Relaxed structures: Fm-3m KF(100) on Fm-3m MgO(100)

5 cells of KF(100) on 8 of MgO(100), with [031] along [001]; the film is strained by +0.3% and +0.3% in the plane and +0.1% along its normal. The learned potential PET-MAD placed the film on the substrate, for up to three pairs of terminations. DFT then relaxed up to 6 Å on each side of the interface, with the rest of the substrate held and the rest of the film rigid, and the same atoms of each slab alone.

The interface (35 F, 35 K, 72 Mg and 72 O atoms), relaxed in r2SCAN+rVV10:
214
Lattice="5.9181 5.9181 0 -5.9181 5.9181 0 0 0 50.4" pbc="T T F"
O 1.477 1.479 7.418
Mg -0.003 2.959 7.434
Mg 2.956 2.959 7.434
O -1.482 4.438 7.418
O 1.477 4.438 7.418
O 4.436 4.438 7.418
Mg -2.962 5.918 7.434
Mg -0.003 5.918 7.434
Mg 2.956 5.918 7.434
Mg 5.915 5.918 7.434
O -1.482 7.397 7.418
O 1.477 7.398 7.418
O 4.436 7.397 7.418
Mg -0.003 8.877 7.434
Mg 2.956 8.877 7.434
O 1.477 10.357 7.418
Mg 1.477 1.479 9.522
O -0.003 2.958 9.541
O 2.956 2.959 9.541
Mg -1.482 4.439 9.522
Mg 1.477 4.439 9.522
Mg 4.436 4.439 9.522
O -2.962 5.918 9.541
O -0.003 5.918 9.541
O 2.956 5.918 9.541
O 5.915 5.918 9.541
Mg -1.482 7.397 9.522
Mg 1.477 7.397 9.522
Mg 4.436 7.397 9.522
O -0.003 8.877 9.541
O 2.956 8.877 9.541
Mg 1.477 10.357 9.522
O 1.478 1.479 11.634
Mg -0.002 2.959 11.617
Mg 2.957 2.959 11.617
O -1.481 4.438 11.634
O 1.478 4.438 11.634
O 4.437 4.438 11.634
Mg -2.961 5.918 11.617
Mg -0.002 5.918 11.617
Mg 2.957 5.918 11.617
Mg 5.916 5.918 11.617
O -1.481 7.397 11.634
O 1.478 7.397 11.634
O 4.437 7.397 11.634
Mg -0.002 8.877 11.617
Mg 2.957 8.877 11.617
O 1.478 10.356 11.634
O 0 0 13.717
Mg -1.48 1.48 13.717
Mg 1.48 1.48 13.717
O -2.959 2.959 13.717
O 0 2.959 13.717
O 2.959 2.959 13.717
Mg -4.439 4.439 13.717
Mg -1.48 4.439 13.717
Mg 1.479 4.439 13.717
Mg 4.439 4.439 13.717
O -2.959 5.918 13.717
O 0 5.918 13.717
O 2.959 5.918 13.717
Mg -1.48 7.398 13.717
Mg 1.479 7.398 13.717
O 0 8.877 13.717
Mg 0 0 15.809
O -1.48 1.48 15.809
O 1.48 1.48 15.809
Mg -2.959 2.959 15.809
Mg 0 2.959 15.809
Mg 2.959 2.959 15.809
O -4.439 4.439 15.809
O -1.48 4.439 15.809
O 1.479 4.439 15.809
O 4.439 4.439 15.809
Mg -2.959 5.918 15.809
Mg 0 5.918 15.809
Mg 2.959 5.918 15.809
O -1.48 7.398 15.809
O 1.479 7.398 15.809
Mg 0 8.877 15.809
O 0 0 17.902
Mg -1.48 1.48 17.902
Mg 1.48 1.48 17.902
O -2.959 2.959 17.902
O 0 2.959 17.902
O 2.959 2.959 17.902
Mg -4.439 4.439 17.902
Mg -1.48 4.439 17.902
Mg 1.479 4.439 17.902
Mg 4.439 4.439 17.902
O -2.959 5.918 17.902
O 0 5.918 17.902
O 2.959 5.918 17.902
Mg -1.48 7.398 17.902
Mg 1.479 7.398 17.902
O 0 8.877 17.902
O -1.476 1.477 19.995
O 1.482 1.482 20.003
Mg 0.006 2.961 19.99
O -1.483 4.441 19.994
O 1.481 4.441 20.002
Mg -2.962 5.926 20.003
Mg -0.004 5.925 20.001
Mg 2.963 5.911 20.001
O -1.483 7.401 20.009
O 1.477 7.395 20.002
Mg -2.952 8.88 20.008
Mg -0.007 8.874 20.009
Mg 2.952 8.875 19.99
O -1.476 10.354 20.009
O 1.477 10.354 20.004
Mg 0.003 11.829 20.003
Mg -1.468 1.468 22.067
O 0.003 2.966 22.066
O 2.961 2.968 22.13
Mg -1.491 4.45 22.067
Mg 1.502 4.435 22.105
O -5.909 5.912 22.102
O -2.968 5.923 22.101
O -0.012 5.923 22.094
O 2.97 5.914 22.094
Mg -4.415 7.42 22.111
Mg 1.456 7.401 22.106
O -0.002 8.868 22.131
O 2.955 8.869 22.068
Mg 1.456 10.335 22.112
Mg -1.49 7.437 22.156
Mg -1.47 10.318 22.156
Mg -0.014 2.983 24.084
Mg -2.987 5.91 24.149
Mg -0.032 5.898 24.134
Mg 2.989 5.937 24.134
Mg 2.974 8.852 24.087
O -1.454 1.496 24.18
O -1.505 4.421 24.179
O 1.443 4.477 24.23
Mg -5.889 5.927 24.151
O 1.514 7.36 24.235
O 1.453 1.498 24.251
O -4.411 4.42 24.254
O 4.461 4.478 24.318
O -1.503 7.359 24.318
Mg 2.921 3.014 24.482
Mg 0.035 8.824 24.483
F 2.752 3.329 26.6
F 0.195 8.519 26.604
K 1.462 5.956 27.009
K 0.269 2.301 27.096
K -3.249 3.651 27.094
K -2.011 7.021 27.097
K -0.98 10.749 27.097
F -0.781 4.74 27.292
F -4.458 5.929 27.272
F 3.722 7.13 27.291
K 2.628 3.555 29.729
F 1.461 5.928 29.72
K 0.289 8.296 29.732
F 0.305 2.378 29.775
F -3.306 3.555 29.773
K -0.915 4.73 29.806
K -4.461 5.923 29.799
K 3.835 7.121 29.805
F -2.064 7.151 29.76
F -0.937 10.615 29.759
K 0.276 2.372 32.412
K -3.275 3.556 32.412
F 2.643 3.556 32.412
F -0.908 4.74 32.412
F -4.459 5.923 32.412
K 1.459 5.923 32.412
K -2.092 7.107 32.412
F 3.826 7.107 32.412
F 0.276 8.29 32.412
K -0.908 10.658 32.412
F 0.276 2.372 35.054
F -3.275 3.556 35.054
K 2.643 3.556 35.054
K -0.908 4.74 35.054
K -4.459 5.923 35.054
F 1.459 5.923 35.054
F -2.092 7.107 35.054
K 3.826 7.107 35.054
K 0.276 8.29 35.054
F -0.908 10.658 35.054
K 0.276 2.372 37.696
K -3.275 3.556 37.696
F 2.643 3.556 37.696
F -0.908 4.74 37.696
F -4.459 5.923 37.696
K 1.459 5.923 37.696
K -2.092 7.107 37.696
F 3.826 7.107 37.696
F 0.276 8.29 37.696
K -0.908 10.658 37.696
K 2.652 3.563 40.339
K -0.899 4.747 40.339
K -4.45 5.931 40.339
K 3.836 7.114 40.339
K 0.285 8.298 40.339
F 0.277 2.377 40.351
F -3.274 3.56 40.351
F 1.461 5.928 40.351
F -2.09 7.111 40.351
F -0.906 10.662 40.351
K 0.275 2.372 42.984
K -3.276 3.555 42.984
F 2.642 3.554 42.961
F -0.909 4.738 42.961
F -4.46 5.921 42.961
K 1.459 5.923 42.984
K -2.092 7.106 42.984
F 3.825 7.105 42.961
F 0.274 8.289 42.961
K -0.909 10.657 42.984

The strained slab of Fm-3m KF(100) alone (35 F and 35 K atoms), relaxed in r2SCAN+rVV10:
70
Lattice="5.9181 5.9181 0 -5.9181 5.9181 0 0 0 30.24" pbc="T T F"
K 0.274 2.369 7.19
K -3.277 3.552 7.19
F 2.641 3.552 7.208
F -0.91 4.736 7.208
F -4.46 5.919 7.208
K 1.458 5.919 7.19
K -2.093 7.103 7.19
F 3.825 7.103 7.208
F 0.274 8.286 7.208
K -0.909 10.654 7.19
F 0.274 2.369 9.829
F -3.277 3.553 9.829
K 2.642 3.552 9.837
K -0.909 4.736 9.837
K -4.46 5.92 9.837
F 1.457 5.92 9.829
F -2.093 7.104 9.829
K 3.825 7.103 9.837
K 0.274 8.287 9.837
F -0.91 10.655 9.829
K 0.275 2.369 12.478
K -3.276 3.552 12.478
F 2.642 3.552 12.478
F -0.909 4.736 12.478
F -4.46 5.919 12.478
K 1.458 5.919 12.478
K -2.093 7.103 12.478
F 3.826 7.103 12.478
F 0.275 8.287 12.478
K -0.909 10.654 12.478
F 0.275 2.369 15.12
F -3.276 3.552 15.12
K 2.642 3.552 15.12
K -0.909 4.736 15.12
K -4.46 5.919 15.12
F 1.458 5.919 15.12
F -2.093 7.103 15.12
K 3.826 7.103 15.12
K 0.275 8.287 15.12
F -0.909 10.654 15.12
K 0.275 2.369 17.762
K -3.276 3.552 17.762
F 2.642 3.552 17.762
F -0.909 4.736 17.762
F -4.46 5.919 17.762
K 1.458 5.919 17.762
K -2.093 7.103 17.762
F 3.826 7.103 17.762
F 0.275 8.287 17.762
K -0.909 10.654 17.762
F 0.276 2.373 20.417
F -3.275 3.556 20.417
K 2.651 3.56 20.405
K -0.9 4.743 20.405
K -4.451 5.927 20.405
F 1.46 5.924 20.417
F -2.091 7.107 20.417
K 3.835 7.111 20.405
K 0.284 8.294 20.405
F -0.907 10.658 20.417
K 0.274 2.368 23.05
K -3.277 3.551 23.05
F 2.641 3.55 23.027
F -0.91 4.734 23.027
F -4.461 5.917 23.027
K 1.458 5.919 23.05
K -2.093 7.102 23.05
F 3.824 7.101 23.027
F 0.273 8.285 23.027
K -0.91 10.653 23.05
